Relaxed structures: Pnma LaYO3(100) on I-42d MgGeP2(001)

2 cells of LaYO3(100) on 3 of MgGeP2(001), with [001] along [100]; the film is strained by +1.6% and −2.1% in the plane and +0.3% along its normal. The learned potential PET-MAD placed the film on the substrate, for up to three pairs of terminations. DFT then relaxed up to 6 Å on each side of the interface, with the rest of the substrate held and the rest of the film rigid, and the same atoms of each slab alone.

The interface (21 Ge, 24 La, 21 Mg, 72 O, 42 P and 24 Y atoms), relaxed in r2SCAN+rVV10:
204
Lattice="5.7457 0 0 0 17.2372 0 0 0 50.4" pbc="T T F"
P 1.785 5.027 6.986
P 1.785 10.773 6.986
P 1.785 16.519 6.986
Mg 2.581 3.058 8.276
Mg 2.581 8.804 8.276
Mg 2.581 14.549 8.276
Ge 0.434 5.415 8.629
Ge 0.434 11.16 8.629
Ge 0.434 16.906 8.629
P 4.481 4.212 9.664
P 4.481 9.957 9.664
P 4.481 15.703 9.664
P 1.267 1.48 9.769
P 1.267 7.225 9.769
P 1.267 12.971 9.769
Mg 2.942 0.008 11.013
Mg 2.942 5.753 11.013
Mg 2.942 11.499 11.013
Ge 5.731 2.866 11.127
Ge 5.731 8.612 11.127
Ge 5.731 14.358 11.127
P 4.308 1.596 12.426
P 1.465 4.161 12.378
P 4.308 7.342 12.426
P 1.465 9.907 12.378
P 4.308 13.087 12.426
P 1.465 15.653 12.378
Mg 0 0 13.727
Ge 2.873 2.873 13.727
Mg 0 5.746 13.727
Ge 2.873 8.619 13.727
Mg 0 11.492 13.727
Ge 2.873 14.364 13.727
P 1.61 1.436 15.05
P 4.136 4.309 15.05
P 1.61 7.182 15.05
P 4.136 10.055 15.05
P 1.61 12.928 15.05
P 4.136 15.801 15.05
Ge 2.873 0 16.374
Mg 0 2.873 16.374
Ge 2.873 5.746 16.374
Mg 0 8.619 16.374
Ge 2.873 11.492 16.374
Mg 0 14.364 16.374
P 4.309 1.263 17.697
P 1.436 4.483 17.697
P 4.309 7.009 17.697
P 1.436 10.228 17.697
P 4.309 12.755 17.697
P 1.436 15.974 17.697
Ge 0 0 19.021
Mg 2.873 2.873 19.021
Ge 0 5.746 19.021
Mg 2.873 8.619 19.021
Ge 0 11.492 19.021
Mg 2.873 14.364 19.021
P 1.325 1.38 20.319
P 1.391 12.845 20.335
P 4.502 15.804 20.298
P 4.468 4.298 20.369
P 1.214 7.235 20.426
P 4.375 10.097 20.353
Ge 0.165 14.434 21.475
Ge 0.023 2.774 21.624
Ge 5.577 8.666 21.711
Mg 2.897 17.189 21.725
Mg 2.847 5.729 21.77
Mg 2.788 11.363 21.929
P 4.551 13.095 22.678
P 4.407 1.461 22.984
P 1.358 4.109 22.961
P 1.463 15.558 23.095
P 1.049 9.981 23.193
P 4.12 7.494 23.284
Ge 2.857 13.902 23.916
Ge 3.038 3 24.143
Ge 2.162 8.464 24.526
Mg 0.102 17.196 24.597
Mg 5.273 4.395 24.741
Mg 5.73 12.165 24.659
P 5.684 7.022 24.842
P 2.54 11.944 24.926
P 1.904 1.548 25.527
O 5.326 7.793 26.261
O 5.31 16.531 26.4
O 5.334 12.597 26.54
O 5.277 4.052 26.645
La 4.45 1.675 27.226
La 4.45 10.311 27.232
O 2.265 5.893 27.344
O 2.268 14.633 27.365
Y 1.53 3.755 27.523
Y 1.529 16.745 27.543
Y 1.585 7.988 27.55
Y 1.555 12.528 27.564
La 4.505 14.667 27.699
O 0.898 10.205 27.828
La 4.481 5.856 27.901
O 0.716 1.616 28.226
O 3.378 8.642 28.608
O 3.317 0.101 28.702
O 3.301 3.195 28.731
O 3.317 11.709 28.702
O 0.47 7.499 29.332
O 0.446 16.055 29.329
O 0.478 4.399 29.383
O 0.569 12.886 29.461
O 3.741 14.548 30.133
O 3.736 5.938 30.218
La 1.685 10.283 30.227
La 1.692 1.636 30.3
Y 4.445 12.427 30.544
Y 4.448 16.724 30.536
Y 4.458 3.742 30.566
Y 4.446 8.098 30.557
La 1.459 5.916 30.883
O 5.181 10.245 30.871
La 1.47 14.567 30.871
O 5.157 1.622 30.982
O 2.707 0.12 31.775
O 2.701 3.15 31.767
O 2.707 8.739 31.775
O 2.701 11.768 31.767
O 5.576 4.426 32.394
O 5.578 7.456 32.395
O 5.576 13.045 32.394
O 5.578 16.074 32.395
O 2.332 5.941 33.248
O 2.332 14.56 33.248
La 4.335 1.632 33.287
La 4.335 10.251 33.287
Y 1.583 3.785 33.605
Y 1.586 8.097 33.608
Y 1.583 12.403 33.605
Y 1.586 16.715 33.608
La 4.58 5.94 33.926
La 4.58 14.559 33.926
O 0.839 1.632 33.965
O 0.839 10.251 33.965
O 3.337 0.118 34.822
O 3.343 3.151 34.814
O 3.337 8.737 34.822
O 3.343 11.769 34.814
O 0.467 4.424 35.442
O 0.466 7.459 35.444
O 0.467 13.043 35.442
O 0.466 16.077 35.444
La 1.707 1.632 36.335
O 3.711 5.941 36.295
La 1.707 10.25 36.335
O 3.711 14.56 36.295
Y 4.458 3.787 36.652
Y 4.457 8.095 36.656
Y 4.458 12.405 36.652
Y 4.457 16.713 36.656
O 5.204 1.632 37.013
La 1.462 5.94 36.974
O 5.204 10.251 37.013
La 1.462 14.559 36.974
O 2.707 0.12 37.87
O 2.701 3.15 37.862
O 2.707 8.739 37.87
O 2.701 11.768 37.862
O 5.576 4.426 38.489
O 5.578 7.456 38.49
O 5.576 13.045 38.489
O 5.578 16.074 38.49
La 4.344 1.631 39.359
O 2.292 5.942 39.433
La 4.344 10.25 39.359
O 2.292 14.56 39.433
Y 1.558 3.774 39.721
Y 1.561 8.107 39.724
Y 1.558 12.393 39.721
Y 1.561 16.726 39.724
O 0.847 1.631 40.13
La 4.609 5.941 40.054
O 0.847 10.25 40.13
La 4.609 14.56 40.054
O 3.412 0.039 40.83
O 3.41 3.218 40.83
O 3.412 8.658 40.83
O 3.41 11.837 40.83
O 0.351 4.452 41.495
O 0.351 7.431 41.499
O 0.351 13.071 41.495
O 0.351 16.049 41.499
O 3.865 5.939 42.526
O 3.865 14.557 42.526
La 1.559 1.632 42.574
La 1.559 10.25 42.574
Y 4.312 3.691 42.695
Y 4.311 8.189 42.698
Y 4.312 12.309 42.695
Y 4.311 16.807 42.698
La 1.622 5.94 42.901
La 1.622 14.559 42.901
O 5.077 1.63 43.051
O 5.077 10.249 43.051
O 2.291 3.654 43.539
O 2.293 8.226 43.543
O 2.291 12.272 43.539
O 2.293 16.845 43.543

The strained slab of Pnma LaYO3(100) alone (24 La, 72 O and 24 Y atoms), relaxed in r2SCAN+rVV10:
120
Lattice="5.7457 0 0 0 17.2372 0 0 0 30.24" pbc="T T F"
O 5.2 3.972 6.718
O 5.2 7.988 6.72
O 5.2 12.592 6.718
O 5.2 16.607 6.719
O 2.226 5.981 7.182
O 2.226 14.599 7.181
La 4.526 1.672 7.355
La 4.526 10.29 7.355
Y 1.472 3.926 7.548
Y 1.472 8.035 7.55
Y 1.472 12.544 7.548
Y 1.472 16.654 7.55
O 1.036 1.671 7.685
La 4.465 5.98 7.694
O 1.037 10.29 7.683
La 4.464 14.6 7.693
O 3.247 0.166 8.752
O 3.247 3.177 8.751
O 3.247 8.785 8.752
O 3.248 11.795 8.75
O 0.557 4.377 9.415
O 0.559 7.587 9.418
O 0.559 12.992 9.417
O 0.559 16.204 9.418
O 3.743 5.981 10.133
O 3.744 14.6 10.132
La 1.752 1.671 10.195
La 1.752 10.29 10.195
Y 4.452 3.838 10.53
Y 4.453 8.124 10.531
Y 4.453 12.456 10.529
Y 4.454 16.742 10.531
O 5.186 1.672 10.789
O 5.185 10.29 10.79
La 1.49 5.98 10.894
La 1.49 14.597 10.894
O 2.728 0.16 11.765
O 2.721 3.189 11.758
O 2.728 8.778 11.765
O 2.721 11.808 11.758
O 5.596 4.466 12.385
O 5.599 7.495 12.385
O 5.596 13.085 12.385
O 5.599 16.114 12.385
O 2.352 5.981 13.238
O 2.352 14.6 13.238
La 4.356 1.672 13.277
La 4.356 10.29 13.277
Y 1.604 3.824 13.596
Y 1.607 8.137 13.598
Y 1.604 12.443 13.596
Y 1.607 16.755 13.598
La 4.601 5.98 13.916
La 4.601 14.599 13.916
O 0.859 1.672 13.956
O 0.859 10.29 13.956
O 3.357 0.158 14.812
O 3.363 3.191 14.804
O 3.357 8.777 14.812
O 3.363 11.809 14.804
O 0.488 4.464 15.432
O 0.487 7.498 15.434
O 0.488 13.083 15.432
O 0.487 16.117 15.434
La 1.728 1.671 16.325
O 3.732 5.981 16.285
La 1.728 10.29 16.325
O 3.732 14.6 16.285
Y 4.479 3.826 16.643
Y 4.477 8.134 16.646
Y 4.479 12.445 16.643
Y 4.477 16.753 16.646
O 5.225 1.672 17.003
La 1.483 5.98 16.965
O 5.225 10.291 17.003
La 1.483 14.599 16.965
O 2.728 0.16 17.861
O 2.721 3.189 17.853
O 2.728 8.778 17.861
O 2.721 11.808 17.853
O 5.596 4.466 18.48
O 5.599 7.495 18.48
O 5.596 13.085 18.48
O 5.599 16.114 18.48
La 4.365 1.671 19.35
La 4.365 10.29 19.35
O 2.313 5.981 19.423
O 2.313 14.6 19.423
Y 1.579 3.814 19.711
Y 1.581 8.147 19.714
Y 1.579 12.432 19.711
Y 1.581 16.765 19.714
La 4.63 5.981 20.044
La 4.63 14.599 20.044
O 0.868 1.671 20.121
O 0.868 10.29 20.121
O 3.433 0.079 20.821
O 3.431 3.258 20.82
O 3.433 8.697 20.821
O 3.431 11.877 20.82
O 0.371 4.492 21.485
O 0.371 7.47 21.489
O 0.371 13.11 21.485
O 0.371 16.089 21.489
O 3.886 5.979 22.517
O 3.886 14.597 22.517
La 1.58 1.671 22.564
La 1.58 10.29 22.564
Y 4.333 3.73 22.685
Y 4.332 8.229 22.689
Y 4.333 12.349 22.685
Y 4.332 16.847 22.689
La 1.643 5.98 22.891
La 1.643 14.598 22.891
O 5.098 1.67 23.042
O 5.098 10.289 23.042
O 2.312 3.693 23.529
O 2.314 8.266 23.533
O 2.312 12.312 23.529
O 2.314 16.885 23.533
